Relaxed point defects in Al2O3 (Pbcn)

Each is one defect in a periodic cell, named by the atoms that it adds and removes. Nearby atoms may have rearranged, and its site needn't be the most stable one. Unless it was free, the lattice is the bulk crystal's, which may come from another functional.

Co in place of one Al atom (Al31CoO48, charge +2, atomic moments summing to 1.9 μB), relaxed in HSE06:
80
Lattice="0 9.5964 0 -7.0183 4.7982 -4.9391 -7.0183 4.7982 4.9391" pbc="T T T"
O -7.009 9.345 -3.73
O -7.029 14.172 -3.717
O -4.596 4.281 -2.975
O -5.956 6.661 -2.992
O -4.582 9.072 -2.974
O -5.936 11.483 -2.982
Al -7.824 5.985 -2.569
Al -9.773 8.389 -2.611
Al -7.792 10.795 -2.639
Al -9.772 13.181 -2.629
Al -4.234 5.988 -2.319
Al -6.256 8.439 -2.325
Al -4.284 10.803 -2.331
Al -6.215 13.195 -2.285
O -8.108 7.712 -1.978
O -8.096 12.526 -1.991
O -9.453 14.898 -1.954
O -9.475 10.118 -1.949
O -7.029 9.842 -1.255
O -3.503 2.629 -1.241
O -7.01 5.035 -1.233
O -10.544 7.43 -1.233
O -3.489 7.427 -1.243
O -10.544 12.219 -1.228
O -4.579 5.307 -0.509
O -5.932 7.7 -0.543
O -11.739 10.118 -0.49
O -4.588 10.099 -0.519
O -5.927 12.514 -0.498
O -11.606 14.884 -0.503
O -12.969 17.314 -0.508
O -12.947 12.452 -0.438
Al -0.812 3.656 -0.179
Al -2.748 6.005 -0.153
Al -7.809 8.412 -0.182
Al -0.793 8.357 -0.156
Al -9.691 10.839 -0.153
Al -2.78 10.769 -0.187
Al -9.765 15.603 -0.152
Al -7.767 13.222 -0.143
Al -4.26 3.583 0.144
Al -6.235 5.991 0.146
Al -4.276 8.373 0.134
Al -6.244 10.782 0.135
Al -11.309 8.354 0.177
Co -13.307 10.801 0.166
Al -11.236 13.191 0.184
Al -13.252 15.568 0.152
O -1.052 1.883 0.516
O -2.431 4.282 0.51
O -8.1 6.693 0.49
O -1.08 6.658 0.492
O -9.486 9.102 0.481
O -2.417 9.077 0.5
O -8.076 11.501 0.503
O -9.432 13.877 0.509
O -3.509 6.96 1.226
O -7.038 9.361 1.199
O -10.517 11.74 1.228
O -3.461 11.743 1.228
O -10.522 16.55 1.236
O -7.008 14.174 1.27
O -4.584 4.281 1.98
O -5.943 6.695 1.975
O -4.593 9.073 1.953
O -5.915 11.461 1.955
Al -7.809 6.024 2.274
Al -9.762 8.384 2.311
Al -7.773 10.782 2.309
Al -9.743 13.184 2.323
Al -6.266 8.425 2.549
Al -4.276 6.023 2.591
Al -4.263 10.79 2.617
Al -6.216 13.161 2.602
O -8.091 7.718 2.978
O -9.425 10.101 2.974
O -8.069 12.525 2.977
O -9.426 14.904 2.97
O -6.984 9.802 3.689
O -7.059 5.076 3.754

Co in place of one Al atom (Al31CoO48, charge +1, atomic moments summing to 1 μB), loosely relaxed in HSE06:
80
Lattice="0 9.5964 0 -7.0183 4.7982 -4.9391 -7.0183 4.7982 4.9391" pbc="T T T"
O -7.014 9.355 -3.717
O -7.024 14.173 -3.72
O -4.593 4.281 -2.975
O -5.945 6.67 -2.976
O -4.587 9.078 -2.975
O -5.936 11.481 -2.98
Al -7.803 5.991 -2.585
Al -9.767 8.389 -2.617
Al -7.79 10.79 -2.63
Al -9.766 13.18 -2.626
Al -4.258 5.997 -2.324
Al -6.252 8.427 -2.321
Al -4.28 10.805 -2.327
Al -6.226 13.197 -2.299
O -8.105 7.714 -1.972
O -9.459 10.113 -1.959
O -8.091 12.523 -1.989
O -9.448 14.902 -1.961
O -3.504 2.63 -1.241
O -7.011 5.031 -1.235
O -10.54 7.431 -1.237
O -3.497 7.431 -1.239
O -7.022 9.837 -1.247
O -10.536 12.233 -1.235
O -4.584 5.306 -0.511
O -5.935 7.701 -0.526
O -11.65 10.113 -0.507
O -4.586 10.103 -0.513
O -12.969 12.474 -0.466
O -5.932 12.51 -0.501
O -11.61 14.888 -0.505
O -12.965 17.31 -0.506
Al -0.781 3.633 -0.17
Al -2.747 6.002 -0.156
Al -7.799 8.41 -0.17
Al -0.781 8.373 -0.161
Al -9.75 10.816 -0.152
Al -2.765 10.779 -0.176
Al -9.767 15.602 -0.153
Al -7.78 13.21 -0.147
Al -4.264 3.582 0.146
Al -6.24 5.986 0.15
Al -4.277 8.376 0.143
Al -6.249 10.783 0.142
Al -11.308 8.38 0.16
Co -13.329 10.793 0.17
Al -11.266 13.178 0.169
Al -13.259 15.576 0.15
O -1.045 1.875 0.508
O -2.423 4.277 0.502
O -8.1 6.687 0.493
O -1.082 6.668 0.495
O -9.463 9.088 0.493
O -2.419 9.076 0.5
O -8.094 11.488 0.501
O -9.44 13.879 0.507
O -3.511 6.955 1.23
O -7.028 9.36 1.214
O -3.473 11.745 1.228
O -10.524 11.752 1.235
O -10.527 16.551 1.232
O -7.012 14.164 1.256
O -4.581 4.28 1.962
O -5.942 6.689 1.968
O -4.592 9.078 1.956
O -5.924 11.472 1.957
Al -7.798 6.009 2.288
Al -9.762 8.384 2.308
Al -7.78 10.786 2.309
Al -9.752 13.184 2.318
Al -4.28 6.015 2.615
Al -6.26 8.415 2.577
Al -4.267 10.796 2.616
Al -6.219 13.182 2.612
O -8.096 7.713 2.973
O -9.434 10.105 2.969
O -8.079 12.525 2.974
O -9.432 14.905 2.971
O -7.022 5.064 3.729
O -6.997 9.815 3.693

Co in place of one Al atom (Al31CoO48), relaxed in HSE06:
80
Lattice="0 9.5964 0 -7.0183 4.7982 -4.9391 -7.0183 4.7982 4.9391" pbc="T T T"
O -7.017 9.359 -3.709
O -7.03 14.145 -3.709
O -4.591 4.28 -2.974
O -5.939 6.695 -2.953
O -4.589 9.083 -2.978
O -5.936 11.48 -2.977
Al -7.774 5.987 -2.611
Al -9.758 8.388 -2.622
Al -7.788 10.785 -2.628
Al -9.76 13.181 -2.626
Al -4.278 6.005 -2.33
Al -6.25 8.419 -2.316
Al -4.276 10.804 -2.325
Al -6.24 13.2 -2.314
O -8.101 7.712 -1.965
O -9.446 10.109 -1.967
O -8.095 12.511 -1.975
O -9.442 14.905 -1.965
O -3.506 2.632 -1.239
O -7.012 5.031 -1.235
O -10.532 7.433 -1.239
O -3.506 7.433 -1.239
O -7.016 9.836 -1.239
O -10.527 12.232 -1.238
O -4.586 5.308 -0.51
O -5.936 7.707 -0.505
O -11.608 10.1 -0.517
O -4.588 10.106 -0.51
O -12.963 12.523 -0.522
O -5.932 12.505 -0.507
O -11.608 14.901 -0.508
O -12.959 17.304 -0.509
Al -0.751 3.612 -0.164
Al -2.744 6.002 -0.157
Al -7.788 8.406 -0.158
Al -0.766 8.4 -0.166
Al -9.766 10.803 -0.154
Al -2.75 10.789 -0.166
Al -7.785 13.204 -0.154
Al -9.764 15.6 -0.154
Al -4.268 3.585 0.148
Al -11.308 8.393 0.15
Al -4.275 8.379 0.149
Al -6.249 10.783 0.149
Al -13.267 15.582 0.148
Al -6.245 5.983 0.153
Co -13.334 10.787 0.183
Al -11.303 13.17 0.151
O -1.056 1.875 0.516
O -2.418 4.276 0.498
O -8.099 6.681 0.499
O -1.083 6.681 0.497
O -9.446 9.081 0.501
O -2.427 9.077 0.498
O -8.098 11.481 0.499
O -9.444 13.878 0.503
O -3.512 6.953 1.234
O -7.017 9.357 1.23
O -3.487 11.749 1.228
O -10.528 11.756 1.232
O -7.014 14.153 1.235
O -10.529 16.555 1.23
O -4.582 4.279 1.956
O -5.941 6.682 1.961
O -4.587 9.081 1.959
O -5.928 11.481 1.958
Al -7.783 5.994 2.309
Al -9.761 8.386 2.31
Al -7.786 10.785 2.31
Al -9.76 13.183 2.309
Al -4.29 6.007 2.633
Al -6.248 8.406 2.612
Al -4.269 10.802 2.618
Al -6.236 13.201 2.617
O -8.101 7.71 2.972
O -9.445 10.108 2.967
O -8.094 12.511 2.964
O -9.444 14.906 2.97
O -7.026 5.038 3.698
O -7.015 9.839 3.697

Co in place of one Al atom (Al31CoO48, charge -1, atomic moments summing to 2.9 μB), relaxed in HSE06:
80
Lattice="0 9.5964 0 -7.0183 4.7982 -4.9391 -7.0183 4.7982 4.9391" pbc="T T T"
O -7.023 9.363 -3.696
O -7.093 14.089 -3.64
O -4.599 4.285 -2.997
O -4.59 9.089 -2.979
O -5.935 11.475 -2.97
O -5.935 6.708 -2.844
Al -7.753 5.985 -2.653
Al -9.743 8.382 -2.639
Al -7.776 10.782 -2.627
Al -9.746 13.185 -2.632
Al -4.296 6.008 -2.325
Al -6.25 8.414 -2.298
Al -4.272 10.806 -2.321
Al -6.259 13.197 -2.312
O -9.405 10.104 -2.007
O -9.441 14.907 -1.973
O -8.099 7.71 -1.946
O -8.108 12.483 -1.94
O -10.522 12.235 -1.251
O -3.517 2.642 -1.247
O -7.032 5.027 -1.221
O -10.514 7.434 -1.247
O -3.523 7.435 -1.24
O -7.007 9.833 -1.228
O -11.469 10.045 -0.606
O -4.596 5.307 -0.51
O -5.94 7.72 -0.454
O -4.593 10.111 -0.51
O -5.935 12.5 -0.506
O -12.934 12.65 -0.534
O -11.599 14.932 -0.51
O -12.949 17.303 -0.501
Al -2.739 6.008 -0.167
Al -9.758 10.789 -0.179
Al -2.744 10.812 -0.152
Al -7.791 13.199 -0.16
Al -9.753 15.605 -0.164
Al -0.744 3.589 -0.15
Al -7.775 8.399 -0.142
Al -0.76 8.422 -0.149
Al -4.277 3.589 0.149
Al -11.29 8.382 0.134
Co -13.181 10.785 0.135
Al -11.299 13.191 0.134
Al -13.275 15.585 0.146
Al -6.255 5.979 0.156
Al -4.274 8.388 0.156
Al -6.248 10.785 0.159
O -1.148 1.914 0.524
O -2.429 4.287 0.487
O -8.098 6.675 0.513
O -1.085 6.692 0.504
O -9.417 9.071 0.512
O -2.452 9.079 0.49
O -8.104 11.473 0.499
O -9.452 13.877 0.497
O -3.512 6.955 1.225
O -7.014 9.363 1.244
O -10.544 11.747 1.214
O -3.535 11.757 1.226
O -7.019 14.142 1.218
O -10.525 16.554 1.227
O -4.589 4.278 1.936
O -5.938 6.671 1.985
O -4.588 9.09 1.96
O -5.941 11.481 1.964
Al -7.778 5.975 2.332
Al -9.758 8.384 2.307
Al -7.803 10.783 2.309
Al -9.772 13.177 2.31
Al -4.261 5.993 2.609
Al -6.242 8.417 2.633
Al -4.271 10.809 2.623
Al -6.261 13.2 2.614
O -8.098 7.708 2.972
O -9.465 10.105 2.962
O -8.128 12.482 2.955
O -9.461 14.908 2.964
O -7.057 4.954 3.655
O -7.045 9.868 3.702

Co in place of one Al atom (Al31CoO48, charge -2, atomic moments summing to 2 μB), relaxed in HSE06:
80
Lattice="0 9.5964 0 -7.0183 4.7982 -4.9391 -7.0183 4.7982 4.9391" pbc="T T T"
O -7.021 9.364 -3.695
O -7.126 14.055 -3.614
O -4.597 4.27 -2.988
O -4.587 9.09 -2.982
O -5.934 11.47 -2.972
O -5.918 6.73 -2.779
Al -7.7 5.99 -2.697
Al -9.738 8.385 -2.638
Al -7.773 10.782 -2.63
Al -9.737 13.186 -2.63
Al -4.306 6.008 -2.348
Al -6.246 8.42 -2.287
Al -4.267 10.806 -2.326
Al -6.26 13.194 -2.312
O -9.382 10.103 -2.016
O -9.443 14.906 -1.976
O -8.094 7.717 -1.943
O -8.113 12.469 -1.92
O -10.524 12.234 -1.253
O -3.52 2.639 -1.245
O -7.034 5.02 -1.224
O -10.511 7.435 -1.247
O -3.523 7.434 -1.236
O -6.997 9.833 -1.225
O -11.41 10.02 -0.625
O -12.938 12.714 -0.571
O -4.597 5.311 -0.512
O -4.596 10.11 -0.513
O -5.932 12.498 -0.511
O -11.592 14.938 -0.508
O -12.947 17.287 -0.504
O -5.938 7.737 -0.425
Al -2.741 6.007 -0.161
Al -9.761 10.775 -0.185
Al -7.798 13.201 -0.162
Al -9.749 15.603 -0.171
Al -0.718 3.558 -0.146
Al -7.773 8.392 -0.138
Al -0.735 8.445 -0.147
Al -2.753 10.814 -0.143
Al -6.26 5.98 0.145
Al -11.308 8.398 0.128
Co -13.179 10.814 0.147
Al -11.323 13.166 0.128
Al -13.279 15.578 0.134
Al -4.275 3.598 0.15
Al -4.268 8.386 0.162
Al -6.248 10.789 0.162
O -1.196 1.925 0.547
O -2.429 4.285 0.484
O -8.098 6.669 0.516
O -1.087 6.698 0.506
O -9.398 9.064 0.528
O -2.459 9.079 0.488
O -8.101 11.468 0.493
O -9.453 13.878 0.497
O -3.519 6.951 1.235
O -7.013 9.368 1.246
O -10.523 11.752 1.22
O -3.559 11.762 1.226
O -7.012 14.142 1.201
O -10.526 16.556 1.222
O -4.594 4.279 1.93
O -5.948 6.671 1.974
O -4.588 9.095 1.955
O -5.943 11.482 1.96
Al -9.763 8.382 2.308
Al -7.819 10.784 2.303
Al -9.769 13.176 2.309
Al -7.758 5.976 2.358
Al -4.293 5.991 2.637
Al -6.241 8.424 2.629
Al -4.266 10.809 2.628
Al -6.269 13.198 2.606
O -8.14 12.468 2.941
O -8.104 7.713 2.97
O -9.477 10.104 2.962
O -9.466 14.912 2.965
O -7.059 4.918 3.628
O -7.067 9.889 3.694

Co in place of one Al atom (Al31CoO48, charge +4), loosely relaxed in HSE06:
80
Lattice="0 9.5964 0 -7.0183 4.7982 -4.9391 -7.0183 4.7982 4.9391" pbc="T T T"
O -6.976 9.312 -3.787
O -7.137 14.162 -3.66
O -4.649 4.5 -3.051
O -5.966 11.552 -2.983
O -5.967 6.731 -2.915
O -4.589 9.137 -2.902
Al -9.671 13.32 -2.83
Al -7.817 6.06 -2.587
Al -9.781 8.404 -2.627
Al -7.85 10.817 -2.634
Al -6.287 8.469 -2.322
Al -4.31 10.865 -2.303
Al -6.38 13.208 -2.272
Al -4.29 6.173 -2.246
O -8.132 7.772 -1.979
O -9.449 14.933 -2.009
O -9.57 10.179 -1.9
O -8.266 12.506 -1.936
O -3.51 2.737 -1.316
O -10.517 7.387 -1.294
O -7.057 9.88 -1.282
O -7.065 5.038 -1.236
O -3.47 7.475 -1.232
O -11.159 11.746 -1.103
O -12.435 12.24 -0.569
O -4.601 5.349 -0.521
O -5.935 7.75 -0.549
O -4.588 10.175 -0.521
O -5.967 12.538 -0.534
O -11.585 14.895 -0.484
O -12.965 17.239 -0.539
Al -0.935 3.704 -0.187
Al -2.703 6.057 -0.2
Al -7.783 8.413 -0.191
Al -0.731 8.408 -0.195
Al -2.723 10.841 -0.209
Al -9.701 15.585 -0.189
Al -7.794 13.218 -0.119
Al -9.68 10.754 -0.029
Al -4.288 3.605 0.108
Al -6.297 6.019 0.105
Al -11.32 8.069 0.083
Al -4.299 8.445 0.088
Al -6.257 10.808 0.117
Al -13.282 15.539 0.141
Co -13.353 10.741 0.33
O -2.406 9.132 0.407
Al -11.232 13.332 0.381
O -1.03 1.966 0.462
O -2.475 4.361 0.539
O -8.099 6.696 0.484
O -1.064 6.679 0.493
O -9.437 9.041 0.493
O -11.789 9.767 0.493
O -8.086 11.496 0.517
O -9.454 13.863 0.464
O -3.438 7.046 1.197
O -7.009 9.375 1.18
O -3.481 11.791 1.177
O -7.025 14.166 1.247
O -10.525 16.548 1.231
O -10.481 11.817 1.266
O -5.93 6.707 1.877
O -5.921 11.467 1.941
O -4.603 4.268 1.992
O -4.535 9.062 1.967
Al -7.72 5.977 2.335
Al -4.293 5.99 2.295
Al -9.61 8.374 2.262
Al -7.733 10.782 2.315
Al -9.663 13.226 2.376
Al -6.236 8.434 2.49
Al -4.264 10.807 2.567
Al -6.246 13.178 2.593
O -8.008 7.701 2.983
O -9.392 10.099 2.97
O -8.055 12.514 2.981
O -9.387 14.953 2.961
O -6.886 5.036 3.727
O -6.948 9.737 3.687
